Relaxed structures: Pbam Ru5Si3(100) on R-3c GaF3(0001)

2 cells of Ru5Si3(100) on 4 of GaF3(0001), with [001] along [1-100]; the film is strained by +4.1% and −1.2% in the plane and −1.2% along its normal. The learned potential PET-MAD placed the film on the substrate, for up to three pairs of terminations. DFT then relaxed up to 6 Å on each side of the interface, with the rest of the substrate held and the rest of the film rigid, and the same atoms of each slab alone.

The interface (108 F, 36 Ga, 50 Ru and 30 Si atoms), relaxed in r2SCAN+rVV10:
224
Lattice="-7.2437 -4.1822 0 4.8291 -8.3643 0 0 0 48" pbc="T T F"
F 2.068 -6.609 7.124
F -0.347 -2.426 7.124
Ga 1.887 -6.741 8.826
Ga -0.528 -2.559 8.826
F -0.037 -6.668 9.285
F -2.451 -2.486 9.285
F -1.456 -9.32 9.367
F -3.871 -5.138 9.367
F 1.699 -8.407 9.573
F 3.67 -6.696 9.565
F -0.715 -4.225 9.573
F 1.255 -2.514 9.565
F 1.726 -5.182 9.83
F -0.689 -1 9.83
Ga -2.447 -9.833 10.684
Ga 2.442 -9.671 10.722
Ga -4.861 -5.651 10.684
Ga 0.027 -5.488 10.722
F -1.765 -11.246 11.685
F 0.853 -9.619 11.716
F -4.179 -7.064 11.685
F -1.561 -5.437 11.716
F -3.908 -9.61 11.829
F -1.583 -8.511 11.825
F 0.658 -6.936 11.791
F -6.323 -5.428 11.829
F -3.998 -4.329 11.825
F -1.756 -2.754 11.791
F 3.218 -8.437 11.928
F 0.803 -4.255 11.928
Ga -0.02 -8.356 12.854
Ga 4.821 -8.356 12.916
Ga -2.435 -4.174 12.854
Ga 2.406 -4.174 12.916
F -0.626 -9.769 13.963
F -3.301 -8.225 13.986
F 1.505 -8.222 13.978
F -0.892 -7.105 13.976
F 3.966 -7.07 13.998
F -3.04 -5.587 13.963
F 1.765 -5.579 13.985
F -5.715 -4.043 13.986
F -0.91 -4.04 13.978
F -3.307 -2.922 13.976
F 1.552 -2.888 13.998
F -0.649 -1.397 13.985
Ga -2.415 -6.97 15.084
Ga 2.415 -6.97 15.084
Ga -4.829 -2.788 15.084
Ga 0 -2.788 15.084
F -1.536 -11.025 16.183
F 0.879 -9.886 16.183
F -1.757 -8.364 16.183
F 3.072 -8.364 16.183
F -3.95 -6.843 16.183
F 0.879 -6.843 16.183
F -1.536 -5.704 16.183
F 3.293 -5.704 16.183
F -4.172 -4.182 16.183
F 0.657 -4.182 16.183
F -1.536 -2.66 16.183
F 0.879 -1.522 16.183
Ga -2.415 -9.758 17.282
Ga -4.829 -5.576 17.282
Ga 0 -5.576 17.282
Ga -2.415 -1.394 17.282
F -3.072 -11.152 18.381
F -0.879 -9.631 18.381
F -3.293 -8.492 18.381
F 1.536 -8.492 18.381
F -5.487 -6.97 18.381
F -0.657 -6.97 18.381
F -3.293 -5.449 18.381
F 1.536 -5.449 18.381
F -5.708 -4.31 18.381
F -0.879 -4.31 18.381
F -3.072 -2.788 18.381
F -0.879 -1.266 18.381
Ga 0 -8.364 19.48
Ga -2.415 -4.182 19.48
Ga 2.415 -4.182 19.48
Ga 0 0 19.48
F -1.536 -11.28 20.578
F 0.657 -9.758 20.578
F -1.536 -8.237 20.578
F 3.293 -8.237 20.578
F -3.95 -7.098 20.578
F 0.879 -7.098 20.578
F -1.757 -5.576 20.578
F 3.072 -5.576 20.578
F -3.95 -4.054 20.578
F 0.879 -4.054 20.578
F -1.536 -2.916 20.578
F 0.657 -1.394 20.578
Ga -2.415 -6.97 21.677
Ga 2.415 -6.97 21.677
Ga -4.829 -2.788 21.677
Ga 0 -2.788 21.677
F -0.869 -9.85 22.736
F -3.284 -10.984 22.756
F -3.071 -8.351 22.779
F 1.783 -8.371 22.758
F -0.916 -6.857 22.797
F -5.699 -6.843 22.773
F 1.479 -5.76 22.798
F -3.283 -5.708 22.784
F -5.435 -4.189 22.787
F -0.668 -4.181 22.766
F -3.296 -2.642 22.754
F -0.871 -1.545 22.766
Ga -2.372 -9.732 23.842
Ga -4.797 -5.609 23.878
Ga -0.093 -5.573 23.892
Ga -2.4 -1.387 23.863
F -1.646 -11.117 24.884
F -3.9 -9.652 24.948
F 0.84 -9.631 24.891
F 3.391 -8.496 24.881
F -6.336 -5.455 24.95
F 0.9 -4.328 24.894
F -1.571 -8.471 25.045
F -4.101 -7.039 24.951
F 0.543 -6.948 25.026
F -1.605 -5.4 25.014
F -1.864 -2.79 24.965
F -4.001 -4.383 25.071
Ga -2.298 -12.473 26.003
Ga 2.407 -4.262 25.984
Ga 0.027 -8.427 26.054
Ga -2.52 -4.106 26.182
F 1.653 -8.29 26.948
F 3.959 -7.003 26.932
F -0.736 -3.963 26.884
F 1.633 -2.851 26.954
F 1.779 -5.637 27.142
F -0.691 -1.302 27.069
F -0.727 -9.609 27.237
F -5.761 -3.967 27.267
F -3.336 -2.795 27.254
F -3.45 -8.397 27.462
F -0.529 -6.972 27.514
F -2.798 -5.267 27.613
Ga 0.114 -2.909 28.17
Ga 2.555 -7.181 28.251
Ru -0.143 -10.913 28.867
Si -3.765 -8.614 29.161
Si -0.247 -6.72 29.178
Ru -1.065 -0.897 29.25
Ru -1.543 -4.458 29.464
Ru -5.119 -6.496 29.575
Ru 1.003 -4.642 30.016
Ru -2.869 -10.704 30.063
Si -1.361 -8.851 30.145
Ru -2.541 -6.756 30.079
Si -2.827 -2.446 30.103
Ru 1.039 -8.581 30.159
Si -6.198 -4.27 30.158
Ru -3.942 -4.402 30.981
Si 2.082 -6.471 31.066
Ru -0.31 -2.442 31.115
Ru -0.451 -10.508 31.595
Ru -3.821 -8.696 31.737
Ru 3.308 -8.472 31.715
Ru -0.256 -6.684 31.748
Si -5.149 -6.548 31.847
Si -1.492 -4.47 31.789
Ru -2.808 -6.352 32.645
Ru -6.286 -4.502 32.642
Ru -2.7 -2.388 32.593
Si -2.682 -10.686 32.686
Si 0.891 -8.65 32.705
Ru 0.844 -4.34 32.663
Ru -1.486 -8.648 33.516
Ru 2.155 -6.588 33.49
Si -3.896 -4.438 33.486
Si -0.281 -2.397 33.516
Si -3.94 -8.582 34.173
Si -0.328 -6.493 34.175
Ru -0.19 -10.92 34.273
Ru 3.432 -8.829 34.273
Ru -5.183 -6.421 34.311
Ru -1.562 -4.33 34.311
Ru -2.772 -10.604 35.188
Ru 0.85 -8.512 35.188
Ru -2.603 -6.737 35.225
Ru 1.019 -4.646 35.225
Si -6.364 -4.388 35.339
Si -2.742 -2.297 35.339
Si -1.496 -8.629 36.043
Si 2.126 -6.538 36.043
Ru -3.909 -4.444 36.039
Ru -0.287 -2.353 36.039
Ru -3.873 -8.699 36.839
Si -5.099 -6.573 36.767
Ru -0.251 -6.608 36.839
Si -1.477 -4.482 36.767
Ru -0.402 -10.527 36.872
Ru 3.219 -8.436 36.872
Si -2.682 -10.76 37.819
Si 0.94 -8.669 37.819
Ru -2.834 -6.319 37.811
Ru -6.245 -4.582 37.809
Ru 0.788 -4.228 37.811
Ru -2.623 -2.491 37.809
Ru -1.514 -8.599 38.479
Ru 2.108 -6.508 38.479
Si -3.952 -4.372 38.539
Si -0.33 -2.281 38.539
Si -3.957 -8.55 39.226
Si -0.335 -6.458 39.226
Ru -0.241 -10.817 39.504
Ru 3.381 -8.726 39.504
Ru -5.142 -6.5 39.542
Ru -1.52 -4.409 39.542
Ru -2.841 -10.486 40.19
Ru 0.781 -8.395 40.19
Ru -2.579 -6.752 40.347
Ru 1.043 -4.66 40.347
Si -6.365 -4.393 40.349
Si -2.743 -2.301 40.349
Ru -3.848 -4.561 40.847
Ru -0.226 -2.47 40.847
Si -1.417 -8.771 40.916
Si 2.204 -6.68 40.916

The strained slab of Pbam Ru5Si3(100) alone (50 Ru and 30 Si atoms), relaxed in r2SCAN+rVV10:
80
Lattice="-7.2437 -4.1822 0 4.8291 -8.3643 0 0 0 25.6" pbc="T T F"
Ru -0.073 -11.074 7.01
Ru -1.235 -0.714 7
Si -3.733 -8.885 7.062
Si -0.116 -6.801 7.061
Ru -5.04 -6.645 7.183
Ru -1.403 -4.546 7.182
Ru -2.545 -6.765 7.776
Ru 1.079 -4.681 7.779
Si -6.194 -4.639 7.85
Si -2.587 -2.561 7.853
Ru -2.616 -10.821 7.98
Ru 1.006 -8.733 7.979
Si -1.449 -8.67 8.643
Si 2.172 -6.575 8.652
Ru -3.86 -4.514 8.751
Ru -0.237 -2.418 8.772
Ru -0.321 -10.612 9.444
Ru 3.301 -8.53 9.428
Ru -3.796 -8.779 9.503
Ru -0.178 -6.692 9.502
Si -5.058 -6.62 9.504
Si -1.429 -4.523 9.503
Ru -6.228 -4.577 10.333
Ru -2.607 -2.488 10.334
Ru -2.748 -6.415 10.387
Ru 0.875 -4.332 10.394
Si -2.637 -10.794 10.484
Si 0.988 -8.7 10.485
Ru -1.423 -8.714 11.207
Ru 2.203 -6.627 11.201
Si -3.849 -4.513 11.239
Si -0.224 -2.425 11.25
Ru -0.133 -10.974 12.021
Ru 3.489 -8.883 12.021
Si -3.887 -8.634 11.952
Si -0.272 -6.546 11.951
Ru -5.127 -6.476 12.059
Ru -1.505 -4.385 12.059
Ru -2.716 -10.658 12.936
Ru 0.906 -8.567 12.936
Ru -2.547 -6.791 12.972
Ru 1.075 -4.7 12.972
Si -6.308 -4.443 13.086
Si -2.686 -2.352 13.086
Si -1.44 -8.683 13.79
Si 2.182 -6.592 13.79
Ru -3.853 -4.498 13.786
Ru -0.231 -2.407 13.786
Si -5.042 -6.627 14.514
Si -1.42 -4.536 14.514
Ru -0.346 -10.581 14.619
Ru -3.817 -8.753 14.586
Ru 3.276 -8.49 14.619
Ru -0.195 -6.662 14.586
Si -2.625 -10.814 15.566
Si 0.997 -8.723 15.566
Ru -2.778 -6.373 15.558
Ru -6.188 -4.636 15.556
Ru 0.844 -4.282 15.558
Ru -2.566 -2.545 15.556
Ru -1.457 -8.653 16.226
Ru 2.164 -6.562 16.226
Si -3.896 -4.426 16.287
Si -0.274 -2.335 16.287
Si -3.901 -8.604 16.973
Si -0.279 -6.513 16.973
Ru -0.185 -10.871 17.251
Ru 3.437 -8.78 17.251
Ru -5.086 -6.554 17.29
Ru -1.464 -4.463 17.29
Ru -2.784 -10.54 17.937
Ru 0.838 -8.449 17.937
Ru -2.523 -6.806 18.095
Ru 1.099 -4.715 18.095
Si -6.309 -4.447 18.096
Si -2.687 -2.356 18.096
Ru -3.791 -4.615 18.594
Ru -0.17 -2.524 18.594
Si -1.361 -8.825 18.664
Si 2.261 -6.734 18.664

The interface (108 F, 36 Ga, 50 Ru and 30 Si atoms), relaxed in r2SCAN+rVV10:
224
Lattice="-7.2437 -4.1822 0 4.8291 -8.3643 0 0 0 48" pbc="T T F"
F 2.068 -6.609 7.08
F -0.347 -2.426 7.08
Ga 1.887 -6.741 8.782
Ga -0.528 -2.559 8.782
F -0.037 -6.668 9.242
F -2.451 -2.486 9.242
F -1.456 -9.32 9.323
F -3.871 -5.138 9.323
F 1.699 -8.407 9.529
F 3.67 -6.696 9.521
F -0.715 -4.225 9.529
F 1.255 -2.514 9.521
F 1.726 -5.182 9.787
F -0.689 -1 9.787
Ga -2.447 -9.833 10.64
Ga -4.861 -5.651 10.64
Ga 2.442 -9.671 10.679
Ga 0.027 -5.488 10.679
F -1.765 -11.246 11.641
F -4.179 -7.064 11.641
F 0.853 -9.619 11.672
F 0.658 -6.936 11.748
F -1.561 -5.437 11.672
F -1.756 -2.754 11.748
F -3.908 -9.61 11.785
F -1.583 -8.511 11.782
F -6.323 -5.428 11.785
F -3.998 -4.329 11.782
F 3.218 -8.437 11.885
F 0.803 -4.255 11.885
Ga -0.02 -8.356 12.811
Ga -2.435 -4.174 12.811
Ga 4.821 -8.356 12.872
Ga 2.406 -4.174 12.872
F -0.626 -9.769 13.919
F -3.301 -8.225 13.943
F 1.505 -8.222 13.935
F -0.892 -7.105 13.933
F -3.04 -5.587 13.919
F 1.765 -5.579 13.941
F -5.715 -4.043 13.943
F -0.91 -4.04 13.935
F -3.307 -2.922 13.933
F -0.649 -1.397 13.941
F 3.966 -7.07 13.955
F 1.552 -2.888 13.955
Ga -2.415 -6.97 15.041
Ga 2.415 -6.97 15.041
Ga -4.829 -2.788 15.041
Ga 0 -2.788 15.041
F -1.536 -11.025 16.14
F 0.879 -9.886 16.14
F -1.757 -8.364 16.14
F 3.072 -8.364 16.14
F -3.95 -6.843 16.14
F 0.879 -6.843 16.14
F -1.536 -5.704 16.14
F 3.293 -5.704 16.14
F -4.172 -4.182 16.14
F 0.657 -4.182 16.14
F -1.536 -2.66 16.14
F 0.879 -1.522 16.14
Ga -2.415 -9.758 17.238
Ga -4.829 -5.576 17.238
Ga 0 -5.576 17.238
Ga -2.415 -1.394 17.238
F -3.072 -11.152 18.337
F -0.879 -9.631 18.337
F -3.293 -8.492 18.337
F 1.536 -8.492 18.337
F -5.487 -6.97 18.337
F -0.657 -6.97 18.337
F -3.293 -5.449 18.337
F 1.536 -5.449 18.337
F -5.708 -4.31 18.337
F -0.879 -4.31 18.337
F -3.072 -2.788 18.337
F -0.879 -1.266 18.337
Ga 0 -8.364 19.436
Ga -2.415 -4.182 19.436
Ga 2.415 -4.182 19.436
Ga 0 0 19.436
F -1.536 -11.28 20.535
F 0.657 -9.758 20.535
F -1.536 -8.237 20.535
F 3.293 -8.237 20.535
F -3.95 -7.098 20.535
F 0.879 -7.098 20.535
F -1.757 -5.576 20.535
F 3.072 -5.576 20.535
F -3.95 -4.054 20.535
F 0.879 -4.054 20.535
F -1.536 -2.916 20.535
F 0.657 -1.394 20.535
Ga -2.415 -6.97 21.634
Ga 2.415 -6.97 21.634
Ga -4.829 -2.788 21.634
Ga 0 -2.788 21.634
F -3.279 -11.01 22.718
F -5.695 -6.853 22.695
F -0.881 -6.861 22.736
F 1.494 -5.755 22.744
F -3.313 -5.673 22.674
F -5.527 -4.175 22.693
F -0.669 -4.204 22.689
F -3.306 -2.622 22.716
F -0.858 -1.512 22.719
F -0.859 -9.917 22.803
F -2.994 -8.359 22.756
F 1.781 -8.363 22.764
Ga -4.855 -5.553 23.761
Ga -0.048 -5.588 23.825
Ga -2.368 -1.398 23.83
Ga -2.396 -9.78 23.869
F -3.986 -9.547 24.786
F -4.133 -6.898 24.847
F 0.81 -4.269 24.846
F -1.798 -2.873 24.819
F 3.313 -8.494 24.943
F -6.378 -5.489 24.861
F -1.608 -5.501 24.883
F -4.055 -4.258 24.873
F 0.923 -9.697 24.958
F 0.55 -6.961 25.032
F -1.861 -11.146 25.064
F -1.452 -8.567 25.081
Ga -4.879 -8.251 25.869
Ga -2.532 -4.237 25.944
Ga 0.128 -8.461 26.068
Ga 0.037 -0.132 26.085
F 1.89 -5.584 26.915
F -3.344 -8.371 27.016
F -0.989 -4.053 27.011
F -0.869 -1.509 26.956
F 1.574 -2.957 27.128
F -3.157 -2.876 27.136
F -3.202 -5.489 27.154
F 1.362 -8.287 27.349
F -5.9 -4.168 27.28
F -0.748 -9.575 27.46
F 3.83 -7.344 27.499
F -0.363 -6.37 27.868
Ga -1.536 -2.732 28.31
Ga 2.965 -5.137 28.4
Si -0.497 -9.775 29.19
Si 3.719 -7.549 29.225
Ru -2.605 -5.649 29.172
Ru 1.233 -3.486 29.252
Si -0.074 -5.925 29.438
Ru 1.535 -8.578 29.79
Ru -3.763 -3.278 29.766
Ru -0.222 -1.272 29.838
Si -3.66 -7.53 30.002
Ru -2.597 -9.8 30.232
Ru 1.99 -5.901 30.602
Ru -1.073 -3.933 30.604
Ru -1.131 -7.638 30.679
Si -6.105 -3.544 30.71
Ru -4.936 -5.673 30.992
Si -2.281 -1.88 31.093
Si -2.441 -5.812 31.642
Si 1.252 -3.75 31.639
Ru -0.084 -9.998 31.691
Ru 3.638 -7.868 31.709
Si 1.112 -7.768 32.109
Ru -3.663 -7.842 32.369
Ru -3.437 -3.788 32.364
Ru -0.051 -1.86 32.383
Ru -0.136 -5.598 32.482
Si -2.436 -9.991 32.581
Ru -6.059 -3.711 33.221
Ru -1.031 -8.025 33.337
Ru 2.425 -6.025 33.334
Ru 2.281 -9.799 33.398
Si -4.864 -5.787 33.457
Si -1.289 -3.617 33.515
Si -0.068 -10.007 34.187
Si 3.637 -7.858 34.204
Ru -2.493 -5.823 34.157
Ru 1.24 -3.673 34.166
Si -3.604 -7.96 34.866
Si 0.018 -5.869 34.866
Ru -2.36 -10.104 35.018
Ru 1.262 -8.013 35.018
Ru -3.759 -3.529 34.98
Ru -0.137 -1.438 34.98
Ru -1.343 -7.711 35.931
Ru -4.776 -5.924 35.895
Ru 2.279 -5.62 35.931
Ru -1.154 -3.833 35.895
Si -6.019 -3.778 36.045
Si -2.397 -1.687 36.045
Ru -0.014 -9.985 36.736
Ru 3.607 -7.894 36.736
Si -2.43 -5.809 36.722
Si 1.192 -3.718 36.722
Si -2.445 -9.964 37.464
Si 1.177 -7.873 37.464
Ru -3.674 -7.839 37.599
Ru -0.052 -5.748 37.599
Ru -3.527 -3.908 37.557
Ru 0.095 -1.817 37.557
Ru -6.111 -3.607 38.418
Ru -2.489 -1.516 38.418
Ru -1.104 -8.114 38.506
Ru 2.518 -6.023 38.506
Si -4.853 -5.793 38.489
Si -1.231 -3.702 38.489
Ru -2.425 -5.817 39.224
Ru 1.197 -3.726 39.224
Si 0.008 -10.031 39.308
Si 3.63 -7.94 39.308
Ru -2.413 -10.025 40.041
Ru 1.209 -7.934 40.041
Si -3.658 -7.862 40.062
Si -0.036 -5.771 40.062
Ru -3.713 -3.582 40.133
Ru -0.091 -1.491 40.133
Ru -4.797 -5.885 40.785
Ru -1.175 -3.793 40.785
Si -6.077 -3.661 40.865
Si -2.455 -1.57 40.865
Ru -1.396 -7.593 40.953
Ru 2.225 -5.502 40.953

The strained slab of Pbam Ru5Si3(100) alone (50 Ru and 30 Si atoms), relaxed in r2SCAN+rVV10:
80
Lattice="-7.2437 -4.1822 0 4.8291 -8.3643 0 0 0 25.6" pbc="T T F"
Ru -2.465 -5.724 6.93
Ru 1.197 -3.609 6.931
Si -0.296 -9.904 6.984
Si 3.733 -7.577 6.984
Si -0.018 -5.732 7.278
Si -3.704 -7.713 7.508
Ru -3.67 -3.438 7.477
Ru -0.18 -1.423 7.478
Ru 1.557 -8.461 7.556
Ru -2.492 -9.812 7.834
Ru -0.944 -7.686 8.294
Ru 2.137 -5.907 8.293
Si -6.046 -3.658 8.401
Ru -1.085 -3.885 8.469
Ru -4.844 -5.738 8.603
Si -2.259 -1.852 8.71
Si -2.381 -5.901 9.275
Si 1.312 -3.769 9.275
Ru -0.005 -10.068 9.368
Ru 3.728 -7.912 9.368
Si 1.202 -7.844 9.89
Ru -3.599 -7.89 9.992
Ru -3.406 -3.863 10.04
Ru 0.058 -1.863 10.041
Ru -0.059 -5.657 10.137
Si -2.372 -10.019 10.178
Ru -6.013 -3.716 10.919
Ru -0.984 -8.073 10.972
Ru 2.495 -6.062 10.972
Ru -2.471 -1.486 11.032
Si -4.797 -5.813 11.092
Si -1.218 -3.652 11.132
Ru -2.424 -5.863 11.802
Ru 1.305 -3.71 11.802
Si 0.002 -10.021 11.878
Si 3.689 -7.891 11.878
Si -3.545 -7.989 12.518
Si 0.077 -5.898 12.518
Ru -3.7 -3.559 12.632
Ru -0.078 -1.468 12.632
Ru -2.301 -10.133 12.67
Ru 1.321 -8.042 12.67
Ru -4.717 -5.953 13.547
Ru -1.095 -3.862 13.547
Ru -1.284 -7.74 13.584
Ru 2.338 -5.649 13.584
Si -5.96 -3.807 13.697
Si -2.338 -1.716 13.697
Ru 0.045 -10.014 14.388
Ru 3.667 -7.923 14.388
Si -2.371 -5.838 14.374
Si 1.251 -3.747 14.374
Si -2.386 -9.993 15.116
Si 1.236 -7.902 15.116
Ru -3.468 -3.937 15.209
Ru 0.154 -1.846 15.209
Ru -3.615 -7.868 15.252
Ru 0.007 -5.777 15.252
Si -4.793 -5.822 16.141
Si -1.172 -3.731 16.141
Ru -6.051 -3.636 16.07
Ru -2.43 -1.545 16.07
Ru -1.044 -8.143 16.158
Ru 2.578 -6.052 16.158
Ru -2.365 -5.846 16.876
Ru 1.257 -3.755 16.876
Si 0.067 -10.06 16.96
Si 3.689 -7.969 16.96
Ru -2.353 -10.054 17.694
Ru 1.268 -7.963 17.694
Si -3.599 -7.891 17.714
Si 0.023 -5.8 17.714
Ru -3.653 -3.611 17.785
Ru -0.031 -1.52 17.785
Ru -4.738 -5.914 18.438
Ru -1.116 -3.823 18.438
Si -6.018 -3.69 18.517
Si -2.396 -1.599 18.517
Ru -1.337 -7.623 18.605
Ru 2.285 -5.532 18.605

The strained slab of Pbam Ru5Si3(100) alone (50 Ru and 30 Si atoms), relaxed in r2SCAN+rVV10:
80
Lattice="-7.2437 -4.1822 0 4.8291 -8.3643 0 0 0 25.6" pbc="T T F"
Ru -2.631 -6.351 6.902
Ru -0.458 -5.091 6.895
Ru -0.01 -8.365 6.962
Si 0.334 -0.583 7
Si -3.631 -2.099 7.237
Ru 3.929 -6.861 7.427
Si -2.244 -8.593 7.698
Si 1.294 -6.535 7.699
Ru -4.579 -4.596 7.748
Ru -0.989 -2.521 7.749
Si 1.498 -2.612 8.183
Ru -0.991 -10.7 8.331
Ru 2.499 -8.686 8.333
Ru 2.728 -4.738 8.502
Si -2.2 -4.569 8.486
Ru -0.951 -6.74 8.851
Ru 0.196 -4.394 9.348
Ru 0.285 -0.511 9.339
Si 0.24 -8.807 9.391
Ru -3.553 -6.556 9.351
Ru -3.331 -2.617 9.578
Si 3.938 -6.827 9.728
Ru -2.208 -8.842 10.232
Ru 1.501 -6.704 10.229
Si -4.595 -4.66 10.236
Si -0.925 -2.542 10.236
Si 2.623 -4.554 10.925
Ru -0.933 -11.126 10.972
Ru 2.845 -8.946 10.973
Ru -2.192 -4.58 11.07
Ru 1.381 -2.409 11.053
Si -0.943 -6.733 11.176
Ru 0.214 -8.76 11.87
Ru -3.249 -6.917 11.973
Ru 3.796 -6.599 12.03
Ru 0.373 -4.826 11.973
Si -3.4 -2.483 12.094
Si 0.222 -0.392 12.094
Si -2.162 -8.819 12.789
Si 1.46 -6.728 12.789
Ru -4.58 -4.638 12.791
Ru -0.958 -2.547 12.791
Si -2.136 -4.701 13.493
Si 1.486 -2.61 13.493
Ru -1.083 -10.726 13.607
Ru 2.538 -8.635 13.607
Ru -0.892 -6.845 13.645
Ru 2.73 -4.754 13.645
Si 0.256 -8.852 14.526
Si 3.878 -6.761 14.526
Ru -3.34 -2.616 14.47
Ru 0.282 -0.525 14.47
Ru -3.476 -6.561 14.566
Ru 0.145 -4.47 14.566
Si -4.574 -4.656 15.307
Si -0.953 -2.565 15.307
Ru -2.164 -8.825 15.367
Ru 1.458 -6.734 15.367
Si -1.002 -6.661 16.112
Si 2.62 -4.569 16.112
Ru -2.232 -4.527 16.063
Ru 1.39 -2.436 16.063
Ru -0.803 -11.183 16.183
Ru 2.818 -9.092 16.183
Ru 0.31 -8.928 16.898
Ru 3.932 -6.837 16.898
Ru -3.297 -6.867 17.202
Ru 0.325 -4.776 17.202
Si -2.117 -8.909 17.773
Si 1.505 -6.818 17.773
Ru -4.566 -4.664 17.796
Ru -0.945 -2.573 17.796
Si -3.429 -2.459 17.875
Si 0.193 -0.368 17.875
Si -1.972 -4.986 18.332
Si 1.65 -2.895 18.332
Ru -0.761 -7.076 18.509
Ru 2.861 -4.985 18.509
Ru -1.052 -10.76 18.662
Ru 2.57 -8.668 18.662
